Relaxed structures: Ni2Si on Cd2SeTe(110)

The contact is strained to fit the semiconductor's face, in one or more orientations, and the learned potential PET-MAD chose the terminations. DFT then relaxed each cell, with the semiconductor's middle held.

A periodic cell with two interfaces (Cd26Ni41Se12Si18Te14), relaxed in r2SCAN:
111
Lattice="0 6.3242 0 -9.0015 0 0 2.1628 -0.3645 40.8329" pbc="T T T"
Te -6.751 1.581 0
Te -2.25 1.581 0
Cd -4.501 6.213 0
Cd 0 6.213 0
Cd -6.751 3.273 2.25
Cd -2.25 3.273 2.25
Se -4.501 4.744 2.25
Se 0 4.744 2.25
Te -6.751 1.581 4.5
Te -2.25 1.581 4.5
Cd -4.501 6.213 4.5
Cd 0 6.213 4.5
Cd -2.255 3.315 6.721
Se 0.023 4.734 6.726
Cd -6.739 3.245 6.788
Se -4.516 4.756 6.756
Te -2.224 1.518 8.87
Cd -4.541 -0.064 9.002
Cd 0.092 6.229 8.958
Te -6.741 1.665 9.129
Cd -2.284 3.466 10.854
Se -0.013 4.835 11.213
Se -4.536 4.814 11.293
Cd -6.797 3.369 11.445
Te -2.146 1.822 13.169
Cd -0.506 5.793 13.755
Te -6.429 1.698 13.885
Cd -3.781 4.309 13.883
Ni -4.025 1.533 14.906
Ni -1.264 3.51 14.958
Ni -7.122 5.82 15.028
Ni 0.43 1.645 15.625
Ni -5.774 3.629 15.601
Ni -2.647 5.806 15.677
Si -8.04 3.84 15.87
Si -4.904 5.743 16.04
Si -1.892 1.6 16.109
Ni -0.311 5.636 16.409
Ni -6.156 1.3 16.492
Ni -3.298 3.482 16.497
Ni -3.752 1.026 17.349
Ni -0.748 3.171 17.346
Ni -6.763 5.191 17.354
Si -8.034 0.735 17.672
Si -5.094 2.873 17.704
Si -2.082 4.962 17.72
Ni -7.383 2.913 18.237
Ni -1.349 0.817 18.29
Ni -4.377 5.049 18.313
Ni -5.869 0.813 19.006
Ni -2.871 2.915 19.013
Ni 0.141 5.042 18.963
Si -0.568 2.85 19.549
Si -3.561 0.729 19.55
Si -6.576 4.964 19.562
Ni 0.742 0.998 19.922
Ni -5.265 3.126 19.938
Ni -2.238 5.216 19.948
Ni -1.721 1.307 20.777
Ni -7.738 3.426 20.765
Ni -4.753 5.55 20.803
Si -6.428 1.58 21.137
Si -3.435 3.707 21.161
Si -0.403 5.793 21.172
Ni -4.118 1.52 21.701
Ni -1.123 3.614 21.713
Ni -7.135 5.72 21.741
Ni -5.644 3.615 22.445
Ni -2.594 5.737 22.426
Ni 0.376 1.487 22.471
Si -1.937 1.635 22.988
Si 1.064 3.667 23.001
Si -4.894 5.765 23.044
Ni -6.185 1.292 23.317
Ni -3.289 3.423 23.363
Ni -0.222 5.484 23.412
Ni -0.79 3.163 24.222
Ni -3.676 0.922 24.262
Ni -6.737 5.136 24.251
Si -2.151 5.001 24.648
Si 1.025 0.63 24.65
Si -5.055 2.768 24.743
Ni -1.248 0.76 24.972
Ni -7.341 2.771 25.042
Ni -4.415 4.903 25.118
Ni -5.809 0.717 25.648
Ni -2.81 2.931 25.766
Te -0.372 2.395 26.68
Cd -6.52 4.74 26.817
Cd -2.874 5.123 27.308
Te -4.111 1.394 27.358
Se -6.856 4.415 29.494
Cd -0.12 3.009 29.555
Cd -4.667 2.909 29.683
Se -2.393 4.367 29.812
Te -0.083 1.231 31.743
Cd -6.868 5.822 31.807
Te -4.641 1.198 31.892
Cd -2.351 5.919 31.948
Cd -0.086 2.877 34.049
Cd -4.61 2.935 34.098
Se -6.865 4.382 34.076
Se -2.333 4.357 34.121
Te -4.588 1.216 36.333
Te -0.088 1.216 36.333
Cd -6.839 5.849 36.333
Cd -2.338 5.849 36.333
Cd -4.588 2.909 38.583
Cd -0.088 2.909 38.583
Se -6.839 4.379 38.583
Se -2.338 4.379 38.583
